Relaxed structures from a DFT study of the reaction N-SiCl3* + N2H4 → N-SiCl2(NHNH2)* + HCl (co-reactant's ligand exchange; following N-H* + SiCl4 → N-SiCl3* + HCl; the grafted Si is bonded to one NH of the surface) on β-Si3N4(0001) with 6.0 NH2 and 6.0 NH per nm²

They can include metastable forms and reference structures, such as a clean host or a free molecule. Learned potentials proposed many of the starting structures, and made any amorphous part.

A slab (Cl2H47N71Si46), relaxed in r2SCAN+rVV10 with the first 60 atoms held:
166
Lattice="13.1581 0 0 -6.5791 11.3953 0 0 0 25" pbc="T T F"
H 10.907 0.976 6
H 6.859 1.361 6
H 1.971 1.461 6
H 4.328 4.775 6
H 0.28 5.159 6
H 8.55 5.26 6
H -2.251 8.573 6
H 6.859 8.958 6
H 1.971 9.058 6
H 4.546 1.866 6.36
H -0.657 2.727 6.36
H 9.268 3.005 6.359
H -2.033 5.664 6.36
H 5.922 6.525 6.36
H 2.69 6.803 6.359
H 4.546 9.463 6.36
H -0.657 10.323 6.36
H -3.89 10.602 6.359
N 8.772 0 7.197
Si 10.487 0.212 7.197
Si 7.731 1.378 7.197
Si 1.52 2.207 7.197
N -0.203 2.392 7.197
N 4.609 2.426 7.197
N 8.752 2.779 7.197
N 2.193 3.798 7.197
Si 3.908 4.011 7.197
Si 1.152 5.177 7.197
Si 8.099 6.006 7.197
N -1.97 6.225 7.197
N 6.376 6.19 7.197
N 2.173 6.577 7.197
N -4.386 7.597 7.197
Si -2.672 7.809 7.197
Si 7.731 8.975 7.197
Si 1.52 9.804 7.197
N -0.203 9.989 7.197
N 4.609 10.023 7.197
N -4.406 10.375 7.197
N 4.386 0 8.649
N 10.985 1.02 8.649
N 1.97 1.372 8.649
N 6.782 1.406 8.649
Si 5.059 1.591 8.649
Si -1.152 2.42 8.649
Si 9.251 3.586 8.649
N -2.193 3.798 8.649
N 4.406 4.818 8.649
N 0.203 5.205 8.649
N 8.549 5.171 8.649
Si -1.52 5.39 8.649
Si 5.427 6.218 8.649
Si 2.672 7.384 8.649
N 4.386 7.597 8.649
N -2.173 8.617 8.649
N 1.97 8.969 8.649
N 6.782 9.003 8.649
Si 5.059 9.188 8.649
Si -1.152 10.017 8.649
Si -3.908 11.183 8.649
Si 10.492 0.201 10.103
Si 7.738 1.39 10.103
Si 1.505 2.209 10.102
N -0.219 2.392 10.095
N 4.618 2.414 10.095
N 8.761 2.791 10.095
N 2.192 3.8 10.13
Si 3.914 3.999 10.102
Si 1.158 5.189 10.102
Si 8.086 6.006 10.102
N -1.962 6.212 10.094
N 6.361 6.19 10.094
N 2.182 6.591 10.096
N -4.386 7.597 10.13
Si -2.665 7.797 10.101
Si 7.738 8.987 10.102
Si 1.505 9.803 10.103
N -0.219 9.988 10.093
N 4.615 10.009 10.097
N -4.4 10.39 10.095
N 2.192 11.393 10.135
Si -1.171 10.01 11.548
N 4.382 0.004 11.643
N 10.989 1.002 11.557
N 1.951 1.379 11.556
N 6.796 1.421 11.557
Si 5.076 1.589 11.557
Si -1.163 2.408 11.558
Si 9.246 3.602 11.557
N -2.193 3.798 11.648
N 4.411 4.801 11.556
N 0.217 5.225 11.558
N 8.532 5.175 11.556
Si -1.505 5.385 11.556
Si 5.42 6.205 11.556
Si 2.673 7.398 11.555
N -2.168 8.601 11.554
N 1.944 8.968 11.566
N 6.797 9.016 11.557
Si 5.079 9.185 11.557
Si -3.915 11.202 11.555
N 4.389 7.597 11.651
N -0.155 2.425 12.936
N 4.572 2.453 12.942
N 8.752 2.728 12.94
N 6.425 6.218 12.937
N -2.02 6.251 12.935
N 2.196 6.515 12.947
N -0.165 10.043 12.925
N 4.562 10.056 12.935
N -4.405 10.324 12.937
Si 10.478 0.235 13.026
Si 7.72 1.369 13.024
Si 1.539 2.209 13.022
Si 3.903 4.021 13.021
Si 1.143 5.155 13.021
Si 8.119 6.007 13.021
Si -2.683 7.824 13.016
Si 7.725 8.962 13.023
Si 1.523 9.829 13.012
N 8.773 0.003 13.186
N 2.198 3.799 13.178
N -4.386 7.598 13.183
H 4.163 1.822 13.63
H 9.508 2.68 13.624
H -0.497 3.094 13.625
H -2.433 5.62 13.621
H 2.995 6.384 13.574
H 6.082 6.893 13.62
H -3.657 10.294 13.628
H -0.505 10.736 13.59
H 4.263 9.426 13.673
H 1.841 7.895 14.187
N 10.909 1.148 14.423
N 6.735 1.28 14.44
N 2.103 1.38 14.428
N 4.329 4.942 14.418
N 0.142 5.097 14.425
N 8.682 5.179 14.428
N -2.22 8.721 14.423
N 1.923 8.894 14.421
N 6.729 8.889 14.43
H -0.522 5.851 14.537
H -1.226 8.876 14.533
H 1.78 0.434 14.574
H 11.889 1.352 14.557
H 6.089 2.037 14.614
H 8.377 4.227 14.569
H 5.304 5.151 14.573
H 6.095 9.652 14.619
H 10.49 0.806 15.278
H 7.262 1.034 15.271
H 2.056 1.92 15.281
H 3.863 4.675 15.274
H 0.656 4.951 15.284
H 8.636 5.714 15.283
H -2.63 8.371 15.279
H 7.202 8.597 15.273
H -0.617 10.748 15.81
Si 2.105 9.223 16.048
Cl 4.024 9.714 16.643
N -0.247 10.444 16.705
N 1.181 10.524 16.658
H -0.542 9.487 16.876
Cl 1.633 7.459 17.035
H 1.527 10.994 17.483

A slab (Cl2H47N71Si46), relaxed in r2SCAN+rVV10 with the first 60 atoms held:
166
Lattice="13.1581 0 0 -6.5791 11.3953 0 0 0 25" pbc="T T F"
H 10.907 0.976 6
H 6.859 1.361 6
H 1.971 1.461 6
H 4.328 4.775 6
H 0.28 5.159 6
H 8.55 5.26 6
H -2.251 8.573 6
H 6.859 8.958 6
H 1.971 9.058 6
H 4.546 1.866 6.36
H -0.657 2.727 6.36
H 9.268 3.005 6.359
H -2.033 5.664 6.36
H 5.922 6.525 6.36
H 2.69 6.803 6.359
H 4.546 9.463 6.36
H -0.657 10.323 6.36
H -3.89 10.602 6.359
N 8.772 0 7.197
Si 10.487 0.212 7.197
Si 7.731 1.378 7.197
Si 1.52 2.207 7.197
N -0.203 2.392 7.197
N 4.609 2.426 7.197
N 8.752 2.779 7.197
N 2.193 3.798 7.197
Si 3.908 4.011 7.197
Si 1.152 5.177 7.197
Si 8.099 6.006 7.197
N -1.97 6.225 7.197
N 6.376 6.19 7.197
N 2.173 6.577 7.197
N -4.386 7.597 7.197
Si -2.672 7.809 7.197
Si 7.731 8.975 7.197
Si 1.52 9.804 7.197
N -0.203 9.989 7.197
N 4.609 10.023 7.197
N -4.406 10.375 7.197
N 4.386 0 8.649
N 10.985 1.02 8.649
N 1.97 1.372 8.649
N 6.782 1.406 8.649
Si 5.059 1.591 8.649
Si -1.152 2.42 8.649
Si 9.251 3.586 8.649
N -2.193 3.798 8.649
N 4.406 4.818 8.649
N 0.203 5.205 8.649
N 8.549 5.171 8.649
Si -1.52 5.39 8.649
Si 5.427 6.218 8.649
Si 2.672 7.384 8.649
N 4.386 7.597 8.649
N -2.173 8.617 8.649
N 1.97 8.969 8.649
N 6.782 9.003 8.649
Si 5.059 9.188 8.649
Si -1.152 10.017 8.649
Si -3.908 11.183 8.649
Si 10.493 0.201 10.105
Si 7.74 1.391 10.102
Si 1.503 2.209 10.102
N -0.221 2.391 10.096
N 4.617 2.415 10.09
N 8.762 2.792 10.094
N 2.192 3.799 10.13
Si 3.913 3.998 10.101
Si 1.159 5.19 10.104
Si 8.086 6.006 10.103
N -1.961 6.211 10.095
N 6.36 6.19 10.095
N 2.182 6.593 10.099
N -4.386 7.597 10.132
Si -2.664 7.796 10.102
Si 7.738 8.987 10.102
Si 1.506 9.804 10.104
N -0.218 9.987 10.091
N 4.617 10.009 10.099
N -4.403 10.39 10.093
N 2.193 11.394 10.134
Si 5.079 1.585 11.547
Si -1.171 10.011 11.545
Si -3.912 11.205 11.549
N 4.382 0.003 11.628
N 10.989 0.998 11.563
N 1.946 1.377 11.556
N 6.798 1.424 11.552
Si -1.164 2.405 11.56
Si 9.248 3.602 11.557
N -2.191 3.798 11.648
N 4.41 4.799 11.556
N 0.22 5.225 11.56
N 8.533 5.176 11.557
Si -1.502 5.384 11.557
Si 5.415 6.202 11.555
Si 2.669 7.402 11.56
N -2.166 8.599 11.555
N 1.943 8.973 11.57
N 6.796 9.016 11.561
Si 5.075 9.184 11.559
N 4.388 7.596 11.652
N -0.157 2.422 12.941
N 4.554 2.442 12.922
N 8.754 2.726 12.937
N -2.015 6.25 12.936
N 6.428 6.218 12.933
N -0.173 10.049 12.922
N 4.564 10.049 12.944
N -4.387 10.323 12.931
Si 10.476 0.229 13.033
Si 7.716 1.371 13.025
Si 1.537 2.209 13.022
Si 3.9 4.011 13.017
Si 1.146 5.158 13.026
Si 8.124 6.009 13.022
N 2.192 6.518 12.951
Si -2.671 7.825 13.022
Si 7.742 8.965 13.01
Si 1.512 9.832 13.02
N 8.769 0.004 13.194
N 2.195 3.798 13.182
N -4.379 7.599 13.186
H 4.158 1.81 13.616
H 9.506 2.683 13.625
H -0.5 3.092 13.629
H -2.42 5.617 13.625
H 2.967 6.449 13.615
H 6.059 6.854 13.633
H -3.627 10.278 13.609
H -0.521 10.716 13.61
H 4.259 9.423 13.685
H 1.704 7.911 14.209
N 10.911 1.126 14.438
N 6.703 1.31 14.412
N 2.1 1.376 14.426
N 4.36 4.882 14.426
N 0.147 5.103 14.433
N 8.677 5.18 14.43
N -2.225 8.724 14.429
N 1.876 8.9 14.431
N 6.777 8.959 14.462
H 1.798 0.422 14.557
H 11.887 1.337 14.584
H 6.042 2.057 14.558
H 8.376 4.228 14.58
H 5.338 5.063 14.592
H -0.507 5.864 14.555
H -1.243 8.927 14.558
H 6.155 9.755 14.562
H 10.459 0.817 15.289
H 7.15 1.015 15.268
H 2.043 1.907 15.284
H 3.859 4.661 15.272
H 0.663 4.945 15.289
H 8.672 5.718 15.284
H -2.634 8.38 15.287
H 7.38 8.901 15.276
H 5.341 7.819 15.442
N 4.428 7.726 15.886
Si 2.317 9.121 16.025
N 3.994 9.018 16.309
H 4.461 7.075 16.663
Cl 1.815 10.946 16.85
Cl 1.323 7.676 17.136
H 4.429 9.389 17.146

A slab (Cl2H47N71Si46), relaxed in r2SCAN+rVV10 with the first 60 atoms held:
166
Lattice="13.1581 0 0 -6.5791 11.3953 0 0 0 25" pbc="T T F"
H 10.907 0.976 6
H 6.859 1.361 6
H 1.971 1.461 6
H 4.328 4.775 6
H 0.28 5.159 6
H 8.55 5.26 6
H -2.251 8.573 6
H 6.859 8.958 6
H 1.971 9.058 6
H 4.546 1.866 6.36
H -0.657 2.727 6.36
H 9.268 3.005 6.359
H -2.033 5.664 6.36
H 5.922 6.525 6.36
H 2.69 6.803 6.359
H 4.546 9.463 6.36
H -0.657 10.323 6.36
H -3.89 10.602 6.359
N 8.772 0 7.197
Si 10.487 0.212 7.197
Si 7.731 1.378 7.197
Si 1.52 2.207 7.197
N -0.203 2.392 7.197
N 4.609 2.426 7.197
N 8.752 2.779 7.197
N 2.193 3.798 7.197
Si 3.908 4.011 7.197
Si 1.152 5.177 7.197
Si 8.099 6.006 7.197
N -1.97 6.225 7.197
N 6.376 6.19 7.197
N 2.173 6.577 7.197
N -4.386 7.597 7.197
Si -2.672 7.809 7.197
Si 7.731 8.975 7.197
Si 1.52 9.804 7.197
N -0.203 9.989 7.197
N 4.609 10.023 7.197
N -4.406 10.375 7.197
N 4.386 0 8.649
N 10.985 1.02 8.649
N 1.97 1.372 8.649
N 6.782 1.406 8.649
Si 5.059 1.591 8.649
Si -1.152 2.42 8.649
Si 9.251 3.586 8.649
N -2.193 3.798 8.649
N 4.406 4.818 8.649
N 0.203 5.205 8.649
N 8.549 5.171 8.649
Si -1.52 5.39 8.649
Si 5.427 6.218 8.649
Si 2.672 7.384 8.649
N 4.386 7.597 8.649
N -2.173 8.617 8.649
N 1.97 8.969 8.649
N 6.782 9.003 8.649
Si 5.059 9.188 8.649
Si -1.152 10.017 8.649
Si -3.908 11.183 8.649
Si 10.493 0.201 10.103
Si 7.738 1.389 10.102
Si 1.506 2.208 10.102
N -0.219 2.392 10.095
N 4.617 2.413 10.096
N 8.76 2.791 10.094
N 2.193 3.799 10.13
Si 3.914 3.998 10.102
Si 1.158 5.189 10.102
Si 8.086 6.007 10.102
N -1.961 6.213 10.095
N 6.361 6.189 10.094
N 2.182 6.59 10.094
N -4.387 7.597 10.128
Si -2.666 7.798 10.103
Si 7.738 8.987 10.102
Si 1.505 9.803 10.104
N -0.219 9.988 10.095
N 4.615 10.009 10.096
N -4.4 10.39 10.094
N 2.193 11.393 10.135
N 4.382 0.002 11.648
N 10.988 1.004 11.557
N 1.953 1.378 11.556
N 6.794 1.417 11.557
Si 5.075 1.586 11.557
Si -1.163 2.41 11.558
Si 9.248 3.602 11.555
N -2.191 3.801 11.649
N 4.412 4.8 11.556
N 0.218 5.224 11.557
N 8.533 5.174 11.554
Si -1.504 5.389 11.558
Si 5.42 6.204 11.556
Si 2.674 7.398 11.552
N -2.173 8.603 11.555
N 1.948 8.969 11.564
N 6.795 9.016 11.555
Si 5.077 9.185 11.556
Si -1.169 10.007 11.553
Si -3.916 11.199 11.556
N 4.39 7.597 11.65
N -0.154 2.427 12.937
N 4.575 2.453 12.942
N 8.755 2.723 12.935
N 6.425 6.214 12.938
N -2.013 6.259 12.937
N 2.201 6.51 12.942
N -0.162 10.024 12.929
N 4.561 10.056 12.935
N -4.413 10.327 12.938
Si 10.476 0.235 13.025
Si 7.721 1.366 13.02
Si 1.54 2.209 13.02
Si 3.903 4.02 13.02
Si 1.144 5.155 13.02
Si 8.121 6.008 13.018
Si -2.68 7.83 13.024
Si 7.722 8.96 13.02
Si 1.525 9.821 13.017
N 8.77 0 13.19
N 2.199 3.798 13.18
N -4.387 7.598 13.176
H 4.178 1.822 13.638
H 9.511 2.675 13.619
H -0.494 3.101 13.623
H -2.414 5.627 13.629
H 3.002 6.378 13.566
H 6.085 6.894 13.617
H -3.656 10.281 13.621
H 4.243 9.425 13.664
H -0.535 10.631 13.653
H 1.882 7.884 14.172
N 10.91 1.149 14.422
N 2.099 1.378 14.431
N 4.331 4.938 14.418
N 0.147 5.101 14.427
N 8.685 5.178 14.424
N -2.272 8.729 14.437
N 1.969 8.882 14.409
N 6.724 8.884 14.428
N 6.745 1.33 14.455
H 11.891 1.359 14.54
H -0.502 5.868 14.548
H 1.772 0.431 14.562
H 6.149 2.136 14.595
H 8.384 4.226 14.567
H 5.303 5.158 14.573
H 6.087 9.643 14.619
H -1.312 8.928 14.685
H 10.514 0.784 15.278
H 7.329 1.156 15.267
H 2.009 1.917 15.282
H 3.857 4.687 15.273
H 0.67 4.953 15.281
H 8.654 5.714 15.28
H -2.79 8.444 15.257
H 7.195 8.586 15.27
H -0.702 11.111 15.93
Si 2.076 9.209 16.041
N -0.306 10.276 16.354
N 1.082 10.48 16.586
Cl 3.947 9.813 16.696
Cl 1.706 7.426 17.03
H -0.79 10.055 17.217
H 1.329 11.038 17.393

A slab (Cl2H47N71Si46), relaxed in r2SCAN+rVV10 with the first 60 atoms held:
166
Lattice="13.1581 0 0 -6.5791 11.3953 0 0 0 25" pbc="T T F"
H 10.907 0.976 6
H 6.859 1.361 6
H 1.971 1.461 6
H 4.328 4.775 6
H 0.28 5.159 6
H 8.55 5.26 6
H -2.251 8.573 6
H 6.859 8.958 6
H 1.971 9.058 6
H 4.546 1.866 6.36
H -0.657 2.727 6.36
H 9.268 3.005 6.359
H -2.033 5.664 6.36
H 5.922 6.525 6.36
H 2.69 6.803 6.359
H 4.546 9.463 6.36
H -0.657 10.323 6.36
H -3.89 10.602 6.359
N 8.772 0 7.197
Si 10.487 0.212 7.197
Si 7.731 1.378 7.197
Si 1.52 2.207 7.197
N -0.203 2.392 7.197
N 4.609 2.426 7.197
N 8.752 2.779 7.197
N 2.193 3.798 7.197
Si 3.908 4.011 7.197
Si 1.152 5.177 7.197
Si 8.099 6.006 7.197
N -1.97 6.225 7.197
N 6.376 6.19 7.197
N 2.173 6.577 7.197
N -4.386 7.597 7.197
Si -2.672 7.809 7.197
Si 7.731 8.975 7.197
Si 1.52 9.804 7.197
N -0.203 9.989 7.197
N 4.609 10.023 7.197
N -4.406 10.375 7.197
N 4.386 0 8.649
N 10.985 1.02 8.649
N 1.97 1.372 8.649
N 6.782 1.406 8.649
Si 5.059 1.591 8.649
Si -1.152 2.42 8.649
Si 9.251 3.586 8.649
N -2.193 3.798 8.649
N 4.406 4.818 8.649
N 0.203 5.205 8.649
N 8.549 5.171 8.649
Si -1.52 5.39 8.649
Si 5.427 6.218 8.649
Si 2.672 7.384 8.649
N 4.386 7.597 8.649
N -2.173 8.617 8.649
N 1.97 8.969 8.649
N 6.782 9.003 8.649
Si 5.059 9.188 8.649
Si -1.152 10.017 8.649
Si -3.908 11.183 8.649
Si 10.493 0.201 10.104
Si 7.738 1.39 10.103
Si 1.505 2.208 10.102
N -0.22 2.391 10.095
N 4.618 2.414 10.095
N 8.76 2.792 10.095
N 2.193 3.799 10.131
Si 3.914 3.999 10.102
Si 1.158 5.188 10.102
Si 8.086 6.006 10.102
N -1.962 6.212 10.094
N 6.361 6.19 10.094
N 2.182 6.59 10.094
N -4.386 7.597 10.132
Si -2.665 7.797 10.102
Si 7.738 8.987 10.103
Si 1.505 9.803 10.103
N -0.219 9.988 10.093
N 4.616 10.009 10.097
N -4.4 10.39 10.095
N 2.192 11.393 10.135
N 4.382 0.004 11.644
N 10.987 1.002 11.558
N 1.952 1.379 11.557
N 6.796 1.42 11.557
Si 5.076 1.589 11.556
Si -1.163 2.408 11.557
Si 9.247 3.602 11.557
N -2.193 3.798 11.647
N 4.412 4.8 11.556
N 0.216 5.225 11.557
N 8.532 5.175 11.556
Si -1.505 5.385 11.556
Si 5.42 6.204 11.556
Si 2.674 7.397 11.552
N 4.39 7.597 11.65
N -2.168 8.601 11.556
N 1.943 8.967 11.563
N 6.797 9.017 11.559
Si 5.078 9.185 11.558
Si -1.169 10.01 11.55
Si -3.915 11.201 11.556
N -0.155 2.426 12.936
N 4.571 2.453 12.941
N 8.754 2.726 12.938
N 6.425 6.218 12.937
N -2.021 6.251 12.934
N 2.2 6.509 12.942
N -0.164 10.042 12.929
N 4.559 10.055 12.937
N -4.405 10.324 12.938
Si 10.477 0.235 13.029
Si 7.721 1.369 13.023
Si 1.538 2.209 13.022
Si 3.902 4.021 13.021
Si 1.143 5.154 13.02
Si 8.12 6.008 13.021
Si -2.683 7.825 13.018
Si 7.724 8.963 13.026
Si 1.526 9.824 13.013
N 8.771 0.001 13.192
N 2.198 3.798 13.179
N -4.386 7.599 13.186
H 4.169 1.821 13.632
H 9.511 2.676 13.622
H -0.497 3.096 13.625
H -2.432 5.619 13.621
H 3 6.378 13.567
H 6.083 6.894 13.619
H -3.659 10.298 13.631
H -0.512 10.725 13.6
H 4.251 9.426 13.672
H 1.862 7.88 14.153
N 10.909 1.15 14.424
N 6.73 1.301 14.438
N 2.097 1.38 14.431
N 4.33 4.94 14.417
N 0.142 5.101 14.424
N 8.682 5.178 14.427
N -2.216 8.716 14.429
N 1.942 8.876 14.403
N 6.727 8.889 14.432
H 11.89 1.357 14.549
H -0.522 5.855 14.532
H -1.22 8.858 14.538
H 1.765 0.437 14.577
H 6.1 2.072 14.603
H 8.381 4.225 14.566
H 5.301 5.159 14.576
H 6.086 9.644 14.625
H 10.505 0.792 15.28
H 7.253 1.05 15.268
H 2.035 1.924 15.28
H 3.848 4.702 15.272
H 0.659 4.965 15.283
H 8.636 5.711 15.284
H -2.622 8.355 15.283
H 7.196 8.59 15.275
Si 2.054 9.168 16.047
H 0.049 10.429 16.022
N 0.912 10.325 16.545
Cl 3.901 9.832 16.68
Cl 1.815 7.357 17.025
N 0.857 10.673 17.921
H 7.286 0.276 18.01
H 0.09 10.191 18.377
